Relaxed structures: Ge/In0.5Ga0.5P on GaAs(110)

Each layer is strained to the substrate's lattice, and an alloy is one quasirandom cell.

A superlattice of the two layers (Ga16Ge64In16P32), relaxed in r2SCAN:
128
Lattice="7.9917 0 0 0 11.302 0 0 0 31.996" pbc="T T T"
Ge 5.993 4.29 0.912
Ge 5.985 9.924 0.938
Ge 2.006 9.957 0.938
Ge 4.014 0.059 0.966
Ge 7.973 0.053 0.955
Ge 1.994 4.376 1.009
Ge 4.015 5.753 0.961
Ge 7.969 5.76 0.999
Ge 7.99 1.549 2.922
Ge 3.997 1.561 2.928
Ge 4.003 7.205 2.947
Ge 1.995 2.977 2.997
Ge 5.997 2.976 2.969
Ge 7.983 7.203 2.978
Ge 1.997 8.616 2.976
Ge 5.994 8.618 2.994
Ge 0.004 0.141 4.935
Ge 3.993 0.144 4.939
Ge 3.994 5.78 4.943
Ge 1.998 4.364 5.004
Ge 5.995 4.37 4.978
Ge 0.002 5.781 4.967
Ge 1.999 10.025 4.973
Ge 5.993 10.037 4.981
Ge 0.002 1.548 6.943
Ge 3.997 7.202 6.94
Ge 3.996 1.545 6.956
Ge 2 2.959 6.997
Ge 5.994 2.959 6.975
Ge 0.001 7.207 6.954
Ge 2.001 8.618 6.973
Ge 5.993 8.62 6.98
Ge 0 0.136 8.942
Ge 0 5.79 8.945
Ge 3.999 5.791 8.938
Ge 3.999 0.137 8.965
Ge 2 4.38 8.986
Ge 5.995 4.376 8.972
Ge 1.999 10.026 8.975
Ge 5.996 10.022 8.992
Ge 0.001 1.552 10.934
Ge 0.002 7.189 10.943
Ge 3.998 7.2 10.933
Ge 3.998 1.559 10.962
Ge 1.997 2.967 10.986
Ge 5.998 2.968 10.979
Ge 1.997 8.608 10.972
Ge 5.999 8.608 10.999
Ge 0.002 0.146 12.926
Ge 0.004 5.792 12.945
Ge 3.996 5.791 12.922
Ge 3.996 0.149 12.962
Ge 2.007 4.372 12.996
Ge 5.989 4.38 12.988
Ge 2.002 10.045 12.957
Ge 5.992 10.047 12.995
Ge 7.989 1.506 14.938
Ge 5.975 2.871 14.936
Ge 0.002 7.204 14.925
Ge 3.996 7.166 14.92
Ge 2.018 8.581 14.919
Ge 4.005 1.424 15.046
Ge 2.021 2.87 14.951
Ge 5.976 8.578 14.97
In 7.972 5.604 16.944
P 2.092 9.804 16.919
P 5.992 4.044 16.956
P 1.997 4.078 16.952
In 4.013 5.608 16.988
P 5.894 9.729 17.04
Ga 4.014 11.182 16.985
In 7.967 11.214 16.986
In 2.039 2.621 19.022
P 7.883 7.044 19.014
In 2.028 8.392 19.046
Ga 5.954 8.383 19.043
P 3.994 1.038 19.058
In 5.954 2.619 19.062
P 0.002 1.161 19.18
P 4.099 6.932 19.15
P 2.108 4.23 20.975
P 5.988 9.745 21.02
P 5.883 4.106 21.125
Ga 4.035 5.579 21.078
In 7.954 5.576 21.058
P 1.993 9.854 21.127
Ga 4.025 11.103 21.078
Ga 7.951 11.114 21.09
P 7.882 1.277 22.933
In 2.028 2.648 22.947
P 3.997 7.037 22.939
P 4.096 1.169 23.023
Ga 5.952 2.635 22.977
P 0.003 7.149 23.029
Ga 2.032 8.402 22.983
Ga 5.963 8.389 22.982
P 5.989 3.983 24.905
P 2.104 9.757 24.906
P 1.991 4.098 25
In 4.028 5.565 25.014
In 7.95 5.569 24.999
P 5.89 9.652 25.003
Ga 4.033 11.1 24.979
In 7.96 11.123 25.013
P 4 1.041 27.011
In 2.043 2.633 27.04
In 5.956 2.632 27.042
P 7.88 7.055 27.036
In 2.032 8.399 27.045
Ga 5.955 8.393 27.029
P 0.004 1.162 27.167
P 4.106 6.94 27.154
P 2.11 4.238 28.979
P 5.992 9.738 28.996
Ga 4.028 11.103 29.042
P 5.894 4.108 29.102
Ga 4.04 5.575 29.087
In 7.96 5.573 29.074
P 1.995 9.844 29.129
Ga 7.955 11.111 29.089
P 4.09 1.267 30.938
P 7.893 1.296 30.948
In 2.012 2.739 31.004
Ga 5.973 2.72 31.011
P 4 7.046 30.974
Ga 2.02 8.437 31.029
Ga 5.977 8.434 30.989
P 0.002 7.126 31.08
